Relaxed structures from a DFT study of the etch step (*Si)SiF3 + HF(g) → *SiH + SiF4(g) (HF breaking the last Si-Si back bond; once the site has reacted with 2 F2) on Si(110), with one F on each top Si atom

They can include metastable forms, forms that only their symmetry keeps from distorting, and reference structures, such as a clean host or a free molecule. Many lattices were held, and may come from another functional. Learned potentials proposed many of the starting structures, and made any amorphous part.

A slab (16 F, 12 H and 60 Si atoms), relaxed in r2SCAN+rVV10 with the first 24 atoms held:
88
Lattice="11.531 0 0 0 10.8715 0 0 0 27.5" pbc="T T F"
H 0 0.874 6
H 3.844 0.874 6
H 7.687 0.874 6
H 1.922 3.203 6
H 5.766 3.203 6
H 9.609 3.203 6
H 0 6.309 6
H 3.844 6.309 6
H 7.687 6.309 6
H 1.922 8.639 6
H 5.766 8.639 6
H 9.609 8.639 6
Si 0 0 7.214
Si 3.844 0 7.214
Si 7.687 0 7.214
Si 1.922 4.077 7.214
Si 5.766 4.077 7.214
Si 9.609 4.077 7.214
Si 0 5.436 7.214
Si 3.844 5.436 7.214
Si 7.687 5.436 7.214
Si 1.922 9.513 7.214
Si 5.766 9.513 7.214
Si 9.609 9.513 7.214
Si 0.015 1.395 9.094
Si 3.849 1.364 9.128
Si 7.677 1.371 9.119
Si 1.943 2.731 9.124
Si 9.601 2.719 9.117
Si 0.005 6.78 9.12
Si 7.669 6.791 9.119
Si 1.922 8.141 9.131
Si 5.752 8.149 9.12
Si 9.613 8.131 9.098
Si 5.763 2.742 9.182
Si 3.848 6.773 9.152
Si 9.651 9.566 10.939
Si 0.019 0.049 10.992
Si 9.577 4.087 11.024
Si 0.002 5.391 11.017
Si 7.671 5.452 11.047
Si 1.897 9.512 11.041
Si 5.747 9.522 11.022
Si 7.69 10.838 10.994
Si 3.817 10.855 11.027
Si 1.942 4.07 11.058
Si 3.853 5.436 11.108
Si 5.767 4.057 11.182
Si 7.773 6.975 12.829
Si 9.72 8.211 12.807
Si 11.499 1.434 12.886
Si 9.539 2.716 12.924
Si 0.016 6.763 12.899
Si 7.71 1.223 12.955
Si 3.796 1.256 12.992
Si 1.941 2.73 12.988
Si 3.858 6.843 12.996
Si 1.896 8.157 12.967
Si 5.774 8.223 12.967
Si 5.772 2.532 13.051
F 6.244 5.081 14.359
Si 7.738 5.65 14.714
Si 11.449 0.085 14.768
Si 9.497 4.094 14.825
Si 11.425 5.417 14.819
Si 9.676 9.441 14.768
Si 1.834 4.092 14.916
Si 1.745 9.546 14.875
Si 7.77 10.729 14.901
Si 3.717 10.752 14.932
Si 5.737 9.525 14.95
Si 3.396 5.864 15.102
Si 5.735 2.859 15.382
F 2.49 6.988 15.788
F 4.324 3.353 15.887
F 5.805 1.396 15.995
F 9.756 8.438 16.018
F 11.414 1.01 16.075
F 4.612 5.818 16.117
F 7.598 6.422 16.085
F 3.425 0.766 16.242
F 8.159 0.763 16.173
F 1.714 3.172 16.217
F 9.532 3.228 16.167
F 6.85 3.6 16.229
F 11.381 6.294 16.161
F 5.696 8.508 16.191
F 1.426 9.021 16.358

A slab (17 F, 13 H and 60 Si atoms), relaxed in r2SCAN+rVV10 with the first 24 atoms held:
90
Lattice="11.531 0 0 0 10.8715 0 0 0 27.5" pbc="T T F"
H 0 0.874 6
H 3.844 0.874 6
H 7.687 0.874 6
H 1.922 3.203 6
H 5.766 3.203 6
H 9.609 3.203 6
H 0 6.309 6
H 3.844 6.309 6
H 7.687 6.309 6
H 1.922 8.639 6
H 5.766 8.639 6
H 9.609 8.639 6
Si 0 0 7.214
Si 3.844 0 7.214
Si 7.687 0 7.214
Si 1.922 4.077 7.214
Si 5.766 4.077 7.214
Si 9.609 4.077 7.214
Si 0 5.436 7.214
Si 3.844 5.436 7.214
Si 7.687 5.436 7.214
Si 1.922 9.513 7.214
Si 5.766 9.513 7.214
Si 9.609 9.513 7.214
Si 0.012 1.395 9.09
Si 3.859 1.368 9.126
Si 7.672 1.369 9.129
Si 1.944 2.721 9.114
Si 9.597 2.718 9.122
Si 0 6.787 9.112
Si 3.852 6.776 9.145
Si 7.665 6.781 9.131
Si 1.923 8.142 9.13
Si 9.602 8.135 9.098
Si 5.757 8.151 9.122
Si 5.768 2.748 9.194
Si 9.632 9.588 10.926
Si 0.014 0.049 10.986
Si 7.681 0.002 11.037
Si 1.941 4.063 11.036
Si 9.581 4.073 11.041
Si 0.003 5.381 10.989
Si 1.91 9.535 11.026
Si 5.757 9.524 11.025
Si 3.832 10.867 11.03
Si 3.859 5.415 11.08
Si 7.669 5.43 11.062
Si 5.764 4.032 11.224
Si 0.036 6.808 12.815
Si 7.786 6.95 12.844
Si 9.716 8.212 12.766
Si 11.482 1.433 12.88
Si 1.922 8.163 12.927
Si 5.775 8.187 12.948
Si 7.681 1.248 13.029
Si 3.789 1.272 12.999
Si 1.92 2.719 12.96
Si 9.54 2.737 12.971
Si 3.86 6.815 12.958
Si 5.723 2.572 13.175
F 6.477 4.972 14.563
Si 11.439 0.066 14.747
Si 11.505 5.519 14.731
Si 9.676 9.417 14.734
Si 1.814 4.109 14.849
Si 7.912 5.708 14.794
Si 9.652 4.152 14.867
Si 1.725 9.512 14.851
Si 5.713 9.459 14.934
Si 7.742 10.645 14.939
Si 3.706 10.694 14.875
Si 3.408 5.819 15.052
F 7.715 2.739 15.429
Si 6.101 2.854 15.546
F 2.621 6.999 15.786
F 3.997 2.987 15.933
F 4.62 5.617 16.039
F 9.805 8.426 15.989
F 11.419 0.953 16.081
F 5.798 1.38 16.107
F 11.514 6.405 16.07
F 7.749 6.537 16.13
H 3.683 2.111 16.231
F 1.538 3.212 16.156
F 5.615 8.427 16.161
F 3.393 0.697 16.262
F 9.935 3.41 16.256
F 1.428 8.98 16.335
F 8.09 0.406 16.374
F 6.099 3.795 16.811

A slab (17 F, 13 H and 60 Si atoms), relaxed in r2SCAN+rVV10 with the first 24 atoms held:
90
Lattice="11.531 0 0 0 10.8715 0 0 0 27.5" pbc="T T F"
H 0 0.874 6
H 3.844 0.874 6
H 7.687 0.874 6
H 1.922 3.203 6
H 5.766 3.203 6
H 9.609 3.203 6
H 0 6.309 6
H 3.844 6.309 6
H 7.687 6.309 6
H 1.922 8.639 6
H 5.766 8.639 6
H 9.609 8.639 6
Si 0 0 7.214
Si 3.844 0 7.214
Si 7.687 0 7.214
Si 1.922 4.077 7.214
Si 5.766 4.077 7.214
Si 9.609 4.077 7.214
Si 0 5.436 7.214
Si 3.844 5.436 7.214
Si 7.687 5.436 7.214
Si 1.922 9.513 7.214
Si 5.766 9.513 7.214
Si 9.609 9.513 7.214
Si 0.009 1.367 9.113
Si 3.842 1.354 9.128
Si 7.687 1.357 9.131
Si 1.932 2.724 9.126
Si 5.764 2.714 9.113
Si 9.609 2.717 9.125
Si 3.842 6.793 9.143
Si 7.682 6.801 9.118
Si 11.528 6.794 9.125
Si 1.918 8.149 9.136
Si 5.76 8.152 9.119
Si 9.607 8.153 9.126
Si 1.938 4.099 11.035
Si 5.762 4.068 11.022
Si 9.594 4.1 11.027
Si 0.002 5.433 11.042
Si 7.676 5.445 11.031
Si 5.759 9.512 11.031
Si 9.619 9.526 11.034
Si 3.825 10.844 11.035
Si 0.009 10.868 11.012
Si 3.859 5.448 11.084
Si 1.914 9.485 11.074
Si 7.683 10.864 11.051
Si 11.504 1.425 12.861
Si 1.929 2.717 12.923
Si 5.723 2.669 12.896
Si 9.558 2.73 12.925
Si 7.719 6.851 12.913
Si 3.821 1.312 12.953
Si 7.657 1.333 12.984
Si 0.02 6.77 12.972
Si 3.895 6.78 13.044
Si 1.94 8.144 13.033
Si 5.782 8.187 12.968
Si 9.654 8.177 12.954
H 5.631 3.566 14.067
Si 11.496 0.12 14.768
Si 1.888 3.99 14.885
Si 9.604 4.041 14.864
Si 11.519 5.361 14.869
Si 7.95 5.671 14.915
Si 5.751 9.515 14.913
Si 1.832 9.611 14.91
Si 9.66 9.564 14.866
Si 3.813 10.842 14.904
Si 7.694 10.834 14.923
Si 3.447 5.701 15.138
F 6.582 5.003 15.342
F 2.642 6.902 15.821
F 8.262 6.739 16.048
F 11.465 1.063 16.067
F 5.71 8.476 16.143
F 3.763 0.881 16.231
F 7.765 0.884 16.237
F 5.695 2.639 16.24
F 1.897 3.015 16.155
F 9.519 3.111 16.167
F 11.469 6.279 16.184
F 9.86 8.754 16.231
F 4.464 5.326 16.288
F 1.602 9.023 16.382
Si 5.542 2.635 17.801
F 4.115 3.121 18.196
F 5.778 1.191 18.343
F 6.611 3.605 18.396

A slab (17 F, 13 H and 60 Si atoms), relaxed in r2SCAN+rVV10 with the first 24 atoms held:
90
Lattice="11.531 0 0 0 10.8715 0 0 0 27.5" pbc="T T F"
H 0 0.874 6
H 3.844 0.874 6
H 7.687 0.874 6
H 1.922 3.203 6
H 5.766 3.203 6
H 9.609 3.203 6
H 0 6.309 6
H 3.844 6.309 6
H 7.687 6.309 6
H 1.922 8.639 6
H 5.766 8.639 6
H 9.609 8.639 6
Si 0 0 7.214
Si 3.844 0 7.214
Si 7.687 0 7.214
Si 1.922 4.077 7.214
Si 5.766 4.077 7.214
Si 9.609 4.077 7.214
Si 0 5.436 7.214
Si 3.844 5.436 7.214
Si 7.687 5.436 7.214
Si 1.922 9.513 7.214
Si 5.766 9.513 7.214
Si 9.609 9.513 7.214
Si 0.015 1.394 9.095
Si 3.851 1.364 9.129
Si 7.677 1.37 9.12
Si 1.943 2.729 9.121
Si 9.601 2.719 9.119
Si 0.005 6.781 9.119
Si 7.669 6.79 9.12
Si 1.922 8.141 9.131
Si 9.613 8.132 9.099
Si 5.754 8.15 9.122
Si 5.764 2.742 9.183
Si 3.85 6.774 9.151
Si 9.652 9.568 10.94
Si 0.021 0.05 10.994
Si 1.945 4.073 11.048
Si 9.579 4.089 11.025
Si 0.004 5.392 11.015
Si 1.899 9.511 11.042
Si 5.748 9.52 11.028
Si 7.69 10.84 10.998
Si 3.817 10.852 11.028
Si 3.856 5.437 11.106
Si 7.671 5.451 11.05
Si 5.766 4.054 11.185
Si 7.776 6.976 12.831
Si 9.723 8.21 12.806
Si 11.502 1.437 12.889
Si 9.544 2.722 12.927
Si 0.022 6.764 12.896
Si 7.71 1.231 12.957
Si 3.79 1.251 12.995
Si 1.943 2.736 12.977
Si 3.859 6.829 13.002
Si 1.904 8.154 12.966
Si 5.772 8.217 12.972
Si 5.763 2.529 13.059
F 6.279 5.054 14.34
Si 7.757 5.648 14.715
Si 11.451 0.081 14.767
Si 9.52 4.099 14.831
Si 11.444 5.427 14.821
Si 9.674 9.441 14.764
Si 1.851 4.102 14.9
Si 1.742 9.536 14.879
Si 3.712 10.745 14.937
Si 7.771 10.734 14.896
Si 5.74 9.528 14.951
Si 3.416 5.866 15.128
Si 5.739 2.857 15.392
F 2.544 7.037 15.771
F 4.342 3.365 15.93
F 5.8 1.393 16.008
F 9.75 8.439 16.015
F 11.412 0.994 16.085
F 4.677 5.839 16.081
F 7.597 6.413 16.088
F 3.421 0.765 16.246
F 8.161 0.769 16.169
F 1.708 3.103 16.161
F 9.563 3.234 16.174
F 6.874 3.584 16.223
F 11.402 6.312 16.156
F 5.713 8.524 16.202
F 1.4 9.014 16.359
F 2.487 5.071 17.711
H 2.265 4.173 17.781

A slab (17 F, 13 H and 60 Si atoms), relaxed in r2SCAN+rVV10 with the first 24 atoms held:
90
Lattice="11.531 0 0 0 10.8715 0 0 0 27.5" pbc="T T F"
H 0 0.874 6
H 3.844 0.874 6
H 7.687 0.874 6
H 1.922 3.203 6
H 5.766 3.203 6
H 9.609 3.203 6
H 0 6.309 6
H 3.844 6.309 6
H 7.687 6.309 6
H 1.922 8.639 6
H 5.766 8.639 6
H 9.609 8.639 6
Si 0 0 7.214
Si 3.844 0 7.214
Si 7.687 0 7.214
Si 1.922 4.077 7.214
Si 5.766 4.077 7.214
Si 9.609 4.077 7.214
Si 0 5.436 7.214
Si 3.844 5.436 7.214
Si 7.687 5.436 7.214
Si 1.922 9.513 7.214
Si 5.766 9.513 7.214
Si 9.609 9.513 7.214
Si 0.015 1.394 9.094
Si 3.848 1.363 9.131
Si 7.677 1.37 9.119
Si 1.942 2.731 9.125
Si 9.601 2.718 9.117
Si 0.006 6.78 9.12
Si 7.67 6.794 9.117
Si 1.923 8.142 9.133
Si 5.751 8.15 9.121
Si 9.616 8.13 9.096
Si 5.763 2.741 9.179
Si 3.849 6.773 9.153
Si 9.653 9.559 10.94
Si 0.018 0.047 10.993
Si 9.578 4.089 11.023
Si 0.002 5.394 11.019
Si 7.673 5.455 11.044
Si 1.897 9.512 11.047
Si 5.744 9.522 11.024
Si 7.693 10.829 10.989
Si 3.815 10.859 11.038
Si 1.941 4.073 11.056
Si 3.854 5.436 11.111
Si 5.771 4.059 11.173
Si 7.768 6.972 12.832
Si 9.715 8.21 12.814
Si 7.719 1.212 12.946
Si 11.502 1.438 12.883
Si 9.539 2.717 12.921
Si 0.01 6.759 12.907
Si 3.805 1.277 12.998
Si 5.798 2.535 13.032
Si 1.938 2.741 12.99
Si 3.854 6.837 13.005
Si 1.892 8.154 12.972
Si 5.769 8.22 12.967
F 6.219 5.104 14.382
Si 7.723 5.654 14.722
Si 11.444 0.09 14.763
Si 9.472 4.089 14.827
Si 11.399 5.413 14.829
Si 9.671 9.447 14.772
Si 1.811 4.098 14.922
Si 5.733 9.523 14.948
Si 1.743 9.555 14.873
Si 7.762 10.732 14.903
Si 3.718 10.757 14.925
Si 3.371 5.867 15.116
Si 5.741 2.878 15.354
F 4.288 3.359 15.739
F 2.466 7.007 15.777
F 5.781 1.405 15.946
F 9.763 8.449 16.024
F 11.413 1.017 16.07
F 4.571 5.81 16.148
F 7.605 6.438 16.088
F 8.136 0.773 16.174
F 1.719 3.159 16.216
F 9.507 3.216 16.164
F 11.356 6.295 16.166
F 5.681 8.506 16.188
F 3.415 0.744 16.269
F 6.811 3.618 16.25
F 1.44 9.052 16.368
H 3.87 1.851 17.828
F 4.455 2.385 18.309

A slab (13 F, 13 H and 59 Si atoms), relaxed in r2SCAN+rVV10 with the first 24 atoms held:
85
Lattice="11.531 0 0 0 10.8715 0 0 0 27.5" pbc="T T F"
H 0 0.874 6
H 3.844 0.874 6
H 7.687 0.874 6
H 1.922 3.203 6
H 5.766 3.203 6
H 9.609 3.203 6
H 0 6.309 6
H 3.844 6.309 6
H 7.687 6.309 6
H 1.922 8.639 6
H 5.766 8.639 6
H 9.609 8.639 6
Si 0 0 7.214
Si 3.844 0 7.214
Si 7.687 0 7.214
Si 1.922 4.077 7.214
Si 5.766 4.077 7.214
Si 9.609 4.077 7.214
Si 0 5.436 7.214
Si 3.844 5.436 7.214
Si 7.687 5.436 7.214
Si 1.922 9.513 7.214
Si 5.766 9.513 7.214
Si 9.609 9.513 7.214
Si 3.848 1.359 9.115
Si 7.693 1.359 9.132
Si 11.523 1.36 9.123
Si 1.921 2.713 9.127
Si 5.768 2.716 9.116
Si 9.609 2.725 9.129
Si 3.846 6.803 9.122
Si 7.69 6.789 9.138
Si 11.527 6.796 9.122
Si 1.915 8.148 9.124
Si 5.777 8.151 9.122
Si 9.606 8.158 9.136
Si 11.521 -0.001 11.037
Si 1.932 4.088 11.037
Si 5.759 4.074 11.025
Si 9.612 4.098 11.041
Si 0.011 5.443 11.042
Si 3.846 5.444 11.036
Si 1.905 9.519 11.03
Si 5.792 9.505 11.041
Si 3.845 10.822 10.991
Si 7.698 0.017 11.067
Si 7.681 5.433 11.066
Si 9.601 9.498 11.075
Si 3.832 1.285 12.888
Si 0.001 1.404 12.918
Si 1.966 2.713 12.94
Si 5.71 2.667 12.893
Si 3.827 6.85 12.919
Si 7.687 1.386 12.995
Si 9.622 2.758 12.96
Si 7.656 6.719 13.042
Si 0.033 6.811 12.954
Si 9.588 8.118 13.003
Si 1.919 8.221 12.984
Si 5.781 8.155 12.969
H 5.508 3.524 14.086
Si 11.509 0.069 14.829
Si 0.222 5.435 14.849
Si 3.863 0.008 14.865
Si 2.106 4.033 14.886
Si 9.873 4.088 14.889
Si 5.763 9.513 14.889
Si 9.623 9.544 14.889
Si 1.887 9.621 14.915
Si 7.682 10.87 14.909
Si 7.977 5.414 15.032
Si 3.683 5.755 14.984
F 7.068 4.167 15.443
F 5.13 5.555 15.598
F 3.028 6.802 15.99
F 3.955 1.041 16.093
F 11.519 0.988 16.144
F 0.169 6.376 16.15
F 7.665 0.951 16.201
F 2.023 3.1 16.185
F 9.845 3.124 16.17
F 7.89 6.463 16.216
F 5.729 8.542 16.169
F 9.699 8.642 16.213
F 1.715 8.891 16.328
